Relaxed structures: R-3c AlF3(10-14) on Pm-3m Ca3SnO(110)

1 cell of AlF3(10-14) on 1 of Ca3SnO(110), with [1-210] along [001]; the film is strained by +0.3% and −1.8% in the plane and −0.2% along its normal. The learned potential PET-MAD placed the film on the substrate, for up to three pairs of terminations. DFT then relaxed up to 6 Å on each side of the interface, with the rest of the substrate held and the rest of the film rigid, and the same atoms of each slab alone.

The interface (16 Al, 21 Ca, 48 F, 7 O and 7 Sn atoms), relaxed in r2SCAN+rVV10:
99
Lattice="4.8088 0 0 0 6.8006 0 0 0 57.6" pbc="T T F"
Ca 2.397 5.445 6.868
Ca 4.806 3.309 8.177
O 2.398 3.603 8.222
Sn 4.805 6.731 8.273
Ca 2.404 1.62 9.71
Ca 2.404 5.021 10.052
Ca 4.808 0.031 11.614
Sn 4.806 3.364 11.632
O 2.401 6.799 11.645
Ca 2.404 1.7 13.303
Ca 2.404 5.101 13.303
Sn 0 0 15.003
Ca 0 3.4 15.003
O 2.404 3.4 15.003
Ca 2.404 1.7 16.704
Ca 2.404 5.101 16.704
Ca 0 0 18.404
O 2.404 0 18.404
Sn 0 3.4 18.404
Ca 2.404 1.7 20.104
Ca 2.404 5.101 20.104
Sn 0 0 21.804
Ca 0 3.4 21.804
O 2.404 3.4 21.804
Ca 2.404 1.7 23.504
Ca 2.404 5.101 23.504
O 2.397 0.005 25.196
Ca 4.803 0.036 25.212
Sn 4.808 3.375 25.18
Ca 2.407 5.023 26.762
Ca 2.38 1.642 27.087
Ca 4.791 3.321 28.521
O 2.425 3.548 28.468
Sn 4.728 6.756 28.59
Ca 2.19 5.34 29.935
F 0.627 3.705 30.771
F 2.714 0.449 31.095
Al 4.315 0.022 31.629
F 3.619 4.924 31.811
F 0.063 1.689 31.977
Al 4.387 3.353 32.096
F 0.951 6.215 32.744
F 2.846 2.85 32.812
F 3.452 0.12 33.363
F 0.497 3.674 33.51
F 1.433 1.431 34.318
F 2.519 4.803 34.339
Al 1.975 6.518 34.263
Al 1.983 3.114 34.4
F 3.455 2.664 35.303
F 0.55 6.077 35.31
F 2.936 6.783 35.818
F 1.056 3.381 35.895
F 0.105 1.245 36.822
Al 4.381 2.945 36.823
F 3.849 4.646 36.823
Al 4.381 6.346 36.823
F 2.944 2.511 37.82
F 1.01 5.912 37.821
F 0.538 3.239 38.315
F 3.414 6.64 38.315
F 1.444 1.105 39.313
Al 1.976 2.806 39.313
F 2.51 4.505 39.312
Al 1.977 6.205 39.312
F 3.414 2.371 40.31
F 0.539 5.771 40.31
F 1.01 3.1 40.805
F 2.943 6.499 40.805
F 0.105 0.965 41.801
Al 4.381 2.665 41.802
F 3.849 4.365 41.803
Al 4.381 6.066 41.802
F 2.944 2.231 42.8
F 1.01 5.632 42.8
F 0.538 2.958 43.295
F 3.414 6.36 43.295
F 1.444 0.825 44.292
Al 1.976 2.526 44.292
F 2.51 4.225 44.291
Al 1.977 5.925 44.292
F 3.438 2.082 45.273
F 0.516 5.481 45.274
F 1.043 2.809 45.815
F 2.911 6.208 45.816
F 0.122 0.652 46.757
Al 4.407 2.361 46.783
F 3.833 4.053 46.759
Al 4.356 5.762 46.784
F 2.988 1.863 47.743
F 0.962 5.263 47.752
F 0.508 2.637 48.345
F 3.441 6.036 48.344
F 1.415 0.492 49.103
F 2.528 3.891 49.109
Al 2.025 2.177 49.202
Al 1.929 5.582 49.207
F 2.733 1.922 50.668
F 1.25 5.345 50.689

The strained slab of R-3c AlF3(10-14) alone (16 Al and 48 F atoms), relaxed in r2SCAN+rVV10:
64
Lattice="4.8088 0 0 0 6.8006 0 0 0 33.6" pbc="T T F"
F 0.4 3.604 6.739
F 3.466 0.213 6.754
Al 4.41 3.32 8.149
F 0.097 1.603 8.223
F 3.794 5.004 8.221
Al 4.284 6.723 8.152
F 2.887 2.863 9
F 1 6.264 9.001
F 3.344 0.229 9.617
F 0.546 3.63 9.611
F 1.399 1.444 10.582
Al 1.97 3.135 10.563
F 2.487 4.844 10.581
Al 1.916 6.535 10.564
F 3.414 2.692 11.532
F 0.472 6.092 11.532
F 2.882 0.009 12.078
F 1.003 3.41 12.076
F 0.072 1.273 13.052
Al 4.348 2.972 13.053
F 3.815 4.673 13.053
Al 4.347 6.374 13.053
F 2.91 2.538 14.05
F 0.977 5.939 14.051
F 0.505 3.266 14.545
F 3.381 6.668 14.545
F 1.411 1.133 15.543
Al 1.943 2.833 15.543
F 2.476 4.533 15.542
Al 1.943 6.233 15.542
F 3.381 2.399 16.54
F 0.506 5.798 16.54
F 0.977 3.127 17.035
F 2.909 6.526 17.035
F 0.072 0.992 18.032
Al 4.348 2.692 18.032
F 3.815 4.393 18.033
Al 4.347 6.093 18.032
F 2.91 2.258 19.03
F 0.977 5.659 19.03
F 0.505 2.986 19.525
F 3.381 6.387 19.525
F 1.411 0.852 20.522
Al 1.943 2.553 20.522
F 2.476 4.253 20.521
Al 1.943 5.952 20.522
F 3.405 2.109 21.503
F 0.482 5.508 21.504
F 1.009 2.836 22.045
F 2.877 6.235 22.046
F 0.089 0.679 22.987
Al 4.373 2.389 23.013
F 3.8 4.08 22.989
Al 4.323 5.79 23.014
F 2.954 1.89 23.974
F 0.928 5.29 23.982
F 0.475 2.664 24.575
F 3.408 6.063 24.574
F 1.381 0.519 25.333
F 2.494 3.918 25.339
Al 1.992 2.204 25.432
Al 1.896 5.609 25.437
F 2.7 1.95 26.898
F 1.217 5.372 26.919

The interface (16 Al, 21 Ca, 48 F, 7 O and 7 Sn atoms), relaxed in r2SCAN+rVV10:
99
Lattice="4.8088 0 0 0 6.8006 0 0 0 60.48" pbc="T T F"
Ca 2.397 5.445 7.902
Ca 4.806 3.309 9.212
O 2.398 3.603 9.256
Sn 4.805 6.731 9.307
Ca 2.404 1.62 10.744
Ca 2.404 5.021 11.086
Ca 4.808 0.031 12.649
Sn 4.806 3.364 12.666
O 2.401 6.799 12.679
Ca 2.404 1.7 14.338
Ca 2.404 5.101 14.338
Sn 0 0 16.038
Ca 0 3.4 16.038
O 2.404 3.4 16.038
Ca 2.404 1.7 17.738
Ca 2.404 5.101 17.738
Ca 0 0 19.438
O 2.404 0 19.438
Sn 0 3.4 19.438
Ca 2.404 1.7 21.138
Ca 2.404 5.101 21.138
Sn 0 0 22.838
Ca 0 3.4 22.838
O 2.404 3.4 22.838
Ca 2.404 1.7 24.539
Ca 2.404 5.101 24.539
O 2.396 0.003 26.237
Sn 4.788 3.384 26.226
Ca 4.797 0.042 26.253
Ca 2.368 5.008 27.799
Ca 2.374 1.636 28.132
O 2.329 3.527 29.496
Ca 4.757 3.272 29.658
Sn 0.011 6.778 29.713
Ca 2.402 5.286 30.952
F 4.064 3.657 31.893
F 3.013 6.192 32.824
Al 4.536 0.006 33.366
F 4.067 1.759 33.431
F 0.4 5.075 33.515
Al 4.417 3.48 33.564
F 1.195 0.488 34.386
F 2.968 3.914 34.406
F 0.658 3.135 34.948
F 3.67 6.619 35.053
Al 2.143 0.222 35.908
F 2.646 1.946 35.929
Al 2.088 3.627 35.977
F 1.578 5.32 35.951
F 0.692 0.669 36.932
F 3.562 4.065 36.914
F 1.145 3.343 37.453
F 3.061 6.76 37.456
Al 4.511 0.39 38.432
F 3.979 2.091 38.432
Al 4.512 3.792 38.432
F 0.236 5.491 38.431
F 1.141 0.825 39.43
F 3.074 4.226 39.43
F 3.545 0.096 39.924
F 0.669 3.498 39.924
Al 2.108 0.531 40.922
F 2.64 2.231 40.921
Al 2.107 3.931 40.922
F 1.575 5.631 40.922
F 0.67 0.966 41.919
F 3.545 4.365 41.919
F 3.073 0.238 42.414
F 1.141 3.637 42.414
Al 4.511 0.671 43.412
F 3.979 2.371 43.412
Al 4.512 4.072 43.411
F 0.236 5.771 43.411
F 1.141 1.105 44.409
F 3.074 4.506 44.409
F 3.545 0.377 44.904
F 0.669 3.778 44.904
Al 2.108 0.811 45.901
F 2.64 2.511 45.9
Al 2.107 4.211 45.901
F 1.575 5.912 45.901
F 0.638 1.262 46.869
F 3.558 4.668 46.892
F 3.047 0.526 47.423
F 1.175 3.947 47.427
Al 4.497 0.982 48.392
F 3.978 2.7 48.361
Al 4.538 4.387 48.387
F 0.271 6.088 48.377
F 1.122 1.484 49.36
F 3.131 4.876 49.376
F 3.594 0.691 49.958
F 0.626 4.094 49.95
F 2.708 2.846 50.681
F 1.582 6.252 50.711
Al 2.095 1.162 50.805
Al 2.124 4.539 50.814
F 1.443 1.399 52.294
F 2.569 4.683 52.385

The strained slab of R-3c AlF3(10-14) alone (16 Al and 48 F atoms), relaxed in r2SCAN+rVV10:
64
Lattice="4.8088 0 0 0 6.8006 0 0 0 33.6" pbc="T T F"
F 0.398 3.276 6.724
F 3.467 6.611 6.842
Al 4.347 0.122 8.199
Al 4.474 3.537 8.172
F 3.877 1.844 8.256
F 0.178 5.251 8.256
F 1.072 0.584 9.04
F 2.959 3.99 9.032
F 0.624 3.224 9.627
F 3.423 6.62 9.672
Al 1.985 0.315 10.602
F 2.556 2.007 10.616
Al 2.039 3.716 10.595
F 1.468 5.406 10.618
F 0.54 0.758 11.567
F 3.482 4.157 11.565
F 2.948 0.04 12.119
F 1.068 3.438 12.104
Al 4.416 0.475 13.086
F 3.884 2.176 13.087
Al 4.417 3.877 13.086
F 0.141 5.577 13.086
F 1.046 0.91 14.084
F 2.979 4.311 14.084
F 3.45 0.182 14.579
F 0.574 3.583 14.579
Al 2.012 0.616 15.576
F 2.545 2.316 15.575
Al 2.012 4.016 15.576
F 1.48 5.717 15.576
F 0.575 1.051 16.574
F 3.45 4.45 16.574
F 2.978 0.323 17.068
F 1.046 3.722 17.069
Al 4.416 0.756 18.066
F 3.884 2.456 18.066
Al 4.417 4.157 18.066
F 0.141 5.857 18.065
F 1.046 1.19 19.064
F 2.979 4.591 19.063
F 3.45 0.462 19.558
F 0.574 3.863 19.558
Al 2.012 0.897 20.555
F 2.545 2.596 20.555
Al 2.012 4.296 20.555
F 1.48 5.997 20.556
F 0.543 1.347 21.524
F 3.462 4.753 21.546
F 2.952 0.611 22.078
F 1.079 4.032 22.081
Al 4.402 1.067 23.046
F 3.883 2.785 23.015
Al 4.442 4.472 23.041
F 0.176 6.173 23.032
F 1.027 1.569 24.014
F 3.036 4.961 24.03
F 3.498 0.776 24.613
F 0.53 4.179 24.605
F 2.612 2.931 25.335
F 1.487 6.337 25.365
Al 2 1.247 25.459
Al 2.029 4.624 25.468
F 1.348 1.484 26.948
F 2.474 4.769 27.039

The interface (16 Al, 21 Ca, 48 F, 7 O and 7 Sn atoms), relaxed in r2SCAN+rVV10:
99
Lattice="4.8088 0 0 0 6.8006 0 0 0 60.48" pbc="T T F"
Ca 2.397 5.445 7.855
Ca 4.806 3.309 9.164
O 2.398 3.603 9.209
Sn 4.805 6.731 9.26
Ca 2.404 1.62 10.697
Ca 2.404 5.021 11.039
Ca 4.808 0.031 12.602
Sn 4.806 3.364 12.619
O 2.401 6.799 12.632
Ca 2.404 1.7 14.29
Ca 2.404 5.101 14.29
Sn 0 0 15.99
Ca 0 3.4 15.99
O 2.404 3.4 15.99
Ca 2.404 1.7 17.691
Ca 2.404 5.101 17.691
Ca 0 0 19.391
O 2.404 0 19.391
Sn 0 3.4 19.391
Ca 2.404 1.7 21.091
Ca 2.404 5.101 21.091
Sn 0 0 22.791
Ca 0 3.4 22.791
O 2.404 3.4 22.791
Ca 2.404 1.7 24.491
Ca 2.404 5.101 24.491
Ca 0.01 0.039 26.205
O 2.412 0 26.188
Sn 0.02 3.38 26.175
Ca 2.44 5.002 27.747
Ca 2.433 1.624 28.083
O 2.48 3.515 29.437
Ca 0.051 3.264 29.591
Sn 4.793 6.771 29.669
Ca 2.408 5.264 30.899
F 0.73 3.645 31.817
F 1.762 6.176 32.75
F 0.704 1.743 33.348
Al 0.233 6.791 33.274
F 4.365 5.054 33.421
Al 0.357 3.464 33.483
F 3.573 0.469 34.298
F 1.804 3.899 34.324
F 4.114 3.118 34.865
F 1.095 6.602 34.969
Al 2.624 0.204 35.822
F 2.124 1.929 35.841
Al 2.683 3.61 35.894
F 3.191 5.303 35.865
F 4.078 0.651 36.844
F 1.208 4.048 36.828
F 3.624 3.324 37.369
F 1.71 6.744 37.372
Al 0.259 0.374 38.346
F 0.791 2.074 38.345
Al 0.258 3.773 38.346
F 4.535 5.474 38.346
F 3.63 0.808 39.344
F 1.696 4.208 39.344
F 1.224 0.08 39.838
F 4.101 3.479 39.839
Al 2.662 0.513 40.836
F 2.131 2.214 40.836
Al 2.663 3.914 40.836
F 3.196 5.614 40.835
F 4.101 0.947 41.834
F 1.225 4.348 41.833
F 1.696 0.219 42.328
F 3.629 3.621 42.328
Al 0.259 0.654 43.325
F 0.791 2.354 43.325
Al 0.258 4.053 43.326
F 4.535 5.754 43.326
F 3.63 1.088 44.323
F 1.696 4.488 44.323
F 1.224 0.36 44.818
F 4.101 3.759 44.818
Al 2.662 0.793 45.815
F 2.131 2.494 45.816
Al 2.663 4.194 45.815
F 3.196 5.894 45.815
F 4.124 1.231 46.805
F 1.217 4.652 46.814
F 1.713 0.497 47.325
F 3.6 3.898 47.338
Al 0.274 0.95 48.307
F 0.793 2.657 48.264
Al 0.24 4.352 48.31
F 4.516 6.06 48.289
F 3.634 1.442 49.226
F 1.632 4.84 49.33
F 1.149 0.685 49.882
F 4.132 4.079 49.865
F 2.038 2.823 50.598
F 3.123 6.232 50.638
Al 2.685 1.157 50.699
Al 2.654 4.504 50.758
F 3.509 1.449 52.096
F 2.397 4.582 52.393

The strained slab of R-3c AlF3(10-14) alone (16 Al and 48 F atoms), relaxed in r2SCAN+rVV10:
64
Lattice="4.8088 0 0 0 6.8006 0 0 0 33.6" pbc="T T F"
F 4.334 3.25 6.695
F 1.278 6.625 6.745
Al 0.434 0.123 8.127
Al 0.306 3.53 8.116
F 0.915 1.843 8.194
F 4.614 5.247 8.192
F 3.712 0.582 8.972
F 1.827 3.986 8.968
F 4.166 3.219 9.575
F 1.367 6.618 9.595
Al 2.798 0.312 10.535
Al 2.744 3.712 10.531
F 2.229 2.003 10.551
F 3.315 5.403 10.553
F 4.243 0.756 11.501
F 1.301 4.154 11.501
F 1.833 0.036 12.049
F 3.713 3.436 12.043
Al 0.367 0.473 13.022
F 0.9 2.173 13.021
Al 0.366 3.872 13.022
F 4.643 5.573 13.022
F 3.738 0.907 14.019
F 1.804 4.307 14.02
F 1.333 0.179 14.514
F 4.209 3.578 14.514
Al 2.771 0.612 15.512
F 2.239 2.313 15.512
Al 2.771 4.013 15.511
F 3.304 5.713 15.511
F 4.209 1.047 16.509
F 1.333 4.447 16.509
F 1.804 0.318 17.004
F 3.737 3.72 17.004
Al 0.367 0.753 18.001
F 0.9 2.453 18
Al 0.366 4.152 18.001
F 4.643 5.853 18.002
F 3.738 1.187 18.999
F 1.804 4.587 18.999
F 1.333 0.46 19.494
F 4.209 3.858 19.494
Al 2.771 0.892 20.491
F 2.239 2.593 20.491
Al 2.771 4.293 20.491
F 3.304 5.993 20.49
F 4.232 1.33 21.48
F 1.325 4.751 21.49
F 1.821 0.596 22.001
F 3.708 3.997 22.014
F 0.901 2.756 22.94
Al 0.382 1.049 22.983
Al 0.349 4.451 22.986
F 4.625 6.159 22.965
F 3.742 1.541 23.901
F 1.74 4.939 24.006
F 4.24 4.178 24.54
F 1.258 0.784 24.558
F 2.147 2.922 25.273
F 3.231 6.331 25.314
Al 2.793 1.256 25.375
Al 2.762 4.603 25.434
F 3.617 1.548 26.772
F 2.505 4.681 27.069
